Relaxed structures: Pnma SnS(100) on Pm-3m LaAlO3(110)

5 cells of SnS(100) on 4 of LaAlO3(110), with [010] along [001]; the film is strained by −3.5% and −4.7% in the plane and +3.1% along its normal. The learned potential PET-MAD placed the film on the substrate, for up to three pairs of terminations. DFT then relaxed up to 6 Å on each side of the interface, with the rest of the substrate held and the rest of the film rigid, and the same atoms of each slab alone.

The interface (28 Al, 28 La, 84 O, 40 S and 40 Sn atoms), relaxed in r2SCAN+rVV10:
220
Lattice="3.7748 0 0 0 21.3537 0 0 0 53.76" pbc="T T F"
O 1.888 4.324 6.522
O 1.888 9.662 6.522
O 1.888 15 6.522
O 1.888 20.339 6.522
O 0.001 2.528 7.422
O 0.001 7.867 7.422
O 0.001 13.205 7.422
O 0.001 18.544 7.422
La 0.001 5.275 7.486
La 0.001 10.613 7.486
La 0.001 15.952 7.486
La 0.001 21.29 7.486
Al 1.889 2.824 7.595
Al 1.889 8.163 7.595
Al 1.889 13.501 7.595
Al 1.889 18.84 7.595
O 1.889 1.278 8.73
O 1.889 6.617 8.73
O 1.889 11.955 8.73
O 1.889 17.294 8.73
O 1.887 3.895 9.048
O 1.887 9.234 9.048
O 1.887 14.572 9.048
O 1.887 19.91 9.048
O 0 0.019 10.206
Al 1.888 0.004 10.205
La 3.773 2.647 10.232
Al 1.888 5.342 10.205
O 0 5.357 10.206
La 3.773 7.986 10.232
O 0 10.696 10.206
Al 1.888 10.68 10.205
La 3.773 13.324 10.232
O 0 16.034 10.206
Al 1.888 16.019 10.205
La 3.773 18.662 10.232
O 1.888 1.38 11.499
O 1.888 6.718 11.499
O 1.888 12.057 11.499
O 1.888 17.395 11.499
O 1.89 4.064 11.614
O 1.89 9.403 11.614
O 1.89 14.741 11.614
O 1.89 20.079 11.614
La 0 0 12.882
O 0 2.669 12.882
Al 1.887 2.669 12.882
La 0 5.338 12.882
O 0 8.008 12.882
Al 1.887 8.008 12.882
La 0 10.677 12.882
O 0 13.346 12.882
Al 1.887 13.346 12.882
La 0 16.015 12.882
O 0 18.684 12.882
Al 1.887 18.684 12.882
O 1.887 1.335 14.216
O 1.887 4.004 14.216
O 1.887 6.673 14.216
O 1.887 9.342 14.216
O 1.887 12.011 14.216
O 1.887 14.681 14.216
O 1.887 17.35 14.216
O 1.887 20.019 14.216
O 0 0 15.551
Al 1.887 0 15.551
La 0 2.669 15.551
O 0 5.338 15.551
Al 1.887 5.338 15.551
La 0 8.008 15.551
O 0 10.677 15.551
Al 1.887 10.677 15.551
La 0 13.346 15.551
O 0 16.015 15.551
Al 1.887 16.015 15.551
La 0 18.684 15.551
O 1.887 1.335 16.886
O 1.887 4.004 16.886
O 1.887 6.673 16.886
O 1.887 9.342 16.886
O 1.887 12.011 16.886
O 1.887 14.681 16.886
O 1.887 17.35 16.886
O 1.887 20.019 16.886
La 0 0 18.22
O 0 2.669 18.22
Al 1.887 2.669 18.22
La 0 5.338 18.22
O 0 8.008 18.22
Al 1.887 8.008 18.22
La 0 10.677 18.22
O 0 13.346 18.22
Al 1.887 13.346 18.22
La 0 16.015 18.22
O 0 18.684 18.22
Al 1.887 18.684 18.22
O 1.888 4.072 19.479
O 1.888 9.416 19.482
O 1.888 14.737 19.504
O 1.888 20.088 19.493
O 1.887 1.399 19.627
O 1.887 6.731 19.623
O 1.887 12.074 19.646
O 1.887 17.405 19.626
Al 1.887 0.012 20.907
O 0 0.05 20.901
La 3.774 2.679 20.852
Al 1.887 5.333 20.911
O 0 5.355 20.893
La 3.774 7.999 20.856
O 0 10.699 20.912
Al 1.887 10.664 20.935
La 3.774 13.293 20.905
O 0 16.028 20.903
Al 1.887 15.998 20.901
La 3.774 18.69 20.868
O 1.888 3.852 22.022
O 1.887 9.185 22.029
O 1.887 14.559 22.11
O 1.887 19.945 22.063
O 1.888 6.525 22.417
O 1.888 17.233 22.416
O 1.888 1.206 22.455
O 1.888 11.881 22.462
Al 1.887 2.783 23.449
Al 1.887 8.083 23.44
O 0 18.679 23.411
Al 1.887 18.8 23.437
O 0 7.881 23.549
Al 1.887 13.439 23.538
O 0 2.555 23.602
O 0 13.22 23.646
La 0 15.975 23.593
La 3.774 5.341 23.726
La 0 21.323 23.664
La 0 10.581 23.79
O 1.887 4.234 24.562
O 1.887 9.466 24.598
O 1.888 14.883 24.698
O 1.888 20.163 24.67
S 0 17.312 26.156
Sn 1.888 2.987 26.548
Sn 1.888 7.558 26.517
Sn 1.888 15.602 26.809
Sn 1.888 19.739 26.84
S 0.001 0.259 26.98
S 0.001 4.721 27.008
Sn 1.888 11.754 26.959
S 0.001 9.165 27.166
S 0.001 13.397 27.477
S 1.888 6.91 29.053
S 1.888 2.682 29.278
S 1.888 11.085 29.439
Sn 0.001 0.889 29.596
Sn 0.001 5.127 29.598
Sn 0.001 9.315 29.835
S 1.889 15.576 29.93
S 1.889 19.776 29.869
Sn 0.001 13.869 30.182
Sn 0.002 18.162 30.467
Sn 1.891 4.103 32.717
Sn 1.891 8.374 32.717
Sn 1.891 12.645 32.717
Sn 1.891 16.915 32.717
Sn 1.891 21.186 32.717
S 0.001 2.338 33.098
S 0.001 6.609 33.098
S 0.001 10.88 33.098
S 0.001 15.151 33.098
S 0.001 19.421 33.098
S 1.887 0.2 35.339
S 1.887 4.471 35.339
S 1.887 8.742 35.339
S 1.887 13.013 35.339
S 1.887 17.283 35.339
Sn 3.774 1.967 35.721
Sn 3.774 6.237 35.721
Sn 3.774 10.508 35.721
Sn 3.774 14.779 35.721
Sn 3.774 19.05 35.721
Sn 1.879 2.878 38.47
Sn 1.879 7.149 38.47
Sn 1.879 11.42 38.47
Sn 1.879 15.691 38.47
Sn 1.879 19.961 38.47
S 3.769 0.37 38.862
S 3.769 4.641 38.862
S 3.769 8.912 38.862
S 3.769 13.182 38.862
S 3.769 17.453 38.862
S 1.881 2.505 41.092
S 1.881 6.776 41.092
S 1.881 11.047 41.092
S 1.881 15.318 41.092
S 1.881 19.588 41.092
Sn 3.769 0.741 41.481
Sn 3.769 5.011 41.481
Sn 3.769 9.282 41.481
Sn 3.769 13.553 41.481
Sn 3.769 17.824 41.481
Sn 1.878 4.239 44.276
Sn 1.878 8.51 44.276
Sn 1.878 12.78 44.276
Sn 1.878 17.051 44.276
Sn 1.878 21.322 44.276
S 3.766 2.451 44.666
S 3.766 6.722 44.666
S 3.766 10.993 44.666
S 3.766 15.263 44.666
S 3.766 19.534 44.666
S 1.883 0.329 46.85
S 1.883 4.599 46.85
S 1.883 8.87 46.85
S 1.883 13.141 46.85
S 1.883 17.412 46.85
Sn 3.772 2.125 47.263
Sn 3.772 6.396 47.263
Sn 3.772 10.667 47.263
Sn 3.772 14.937 47.263
Sn 3.772 19.208 47.263

The strained slab of Pnma SnS(100) alone (40 S and 40 Sn atoms), relaxed in r2SCAN+rVV10:
80
Lattice="3.7748 0 0 0 21.3537 0 0 0 33.6" pbc="T T F"
Sn 1.891 2.797 6.635
Sn 1.891 7.067 6.636
Sn 1.891 11.338 6.636
Sn 1.891 15.609 6.636
Sn 1.891 19.879 6.635
S 0.004 0.31 7.075
S 0.004 4.581 7.076
S 0.004 8.852 7.076
S 0.004 13.123 7.076
S 0.004 17.393 7.076
S 1.891 2.457 9.223
S 1.891 6.728 9.223
S 1.891 10.999 9.223
S 1.891 15.27 9.224
S 1.891 19.54 9.223
Sn 0.004 0.674 9.657
Sn 0.004 4.945 9.658
Sn 0.004 9.216 9.658
Sn 0.004 13.486 9.658
Sn 0.004 17.757 9.658
Sn 1.894 4.143 12.419
Sn 1.894 8.414 12.419
Sn 1.894 12.685 12.419
Sn 1.894 16.956 12.419
Sn 1.894 21.226 12.419
S 0.004 2.379 12.8
S 0.004 6.649 12.8
S 0.004 10.92 12.8
S 0.004 15.191 12.8
S 0.004 19.462 12.8
S 1.89 0.241 15.042
S 1.89 4.511 15.042
S 1.89 8.782 15.042
S 1.89 13.053 15.042
S 1.89 17.324 15.042
Sn 0.003 2.007 15.424
Sn 0.003 6.278 15.424
Sn 0.003 10.548 15.424
Sn 0.003 14.819 15.424
Sn 0.003 19.09 15.424
Sn 1.881 2.918 18.173
Sn 1.881 7.189 18.173
Sn 1.881 11.46 18.173
Sn 1.881 15.731 18.173
Sn 1.881 20.002 18.173
S 3.772 0.41 18.565
S 3.772 4.681 18.565
S 3.772 8.952 18.565
S 3.772 13.223 18.565
S 3.772 17.494 18.565
S 1.884 2.546 20.795
S 1.884 6.816 20.795
S 1.884 11.087 20.795
S 1.884 15.358 20.795
S 1.884 19.629 20.795
Sn 3.772 0.781 21.184
Sn 3.772 5.052 21.184
Sn 3.772 9.322 21.184
Sn 3.772 13.593 21.184
Sn 3.772 17.864 21.184
Sn 1.881 0.008 23.979
Sn 1.881 4.279 23.979
Sn 1.881 8.55 23.979
Sn 1.881 12.82 23.979
Sn 1.881 17.091 23.979
S 3.769 2.491 24.369
S 3.769 6.762 24.369
S 3.769 11.033 24.369
S 3.769 15.304 24.369
S 3.769 19.574 24.369
S 1.887 0.369 26.553
S 1.887 4.64 26.553
S 1.887 8.911 26.553
S 1.887 13.181 26.553
S 1.887 17.452 26.553
Sn 0 2.165 26.966
Sn 0 6.436 26.966
Sn 0 10.707 26.966
Sn 0 14.978 26.966
Sn 0 19.248 26.966
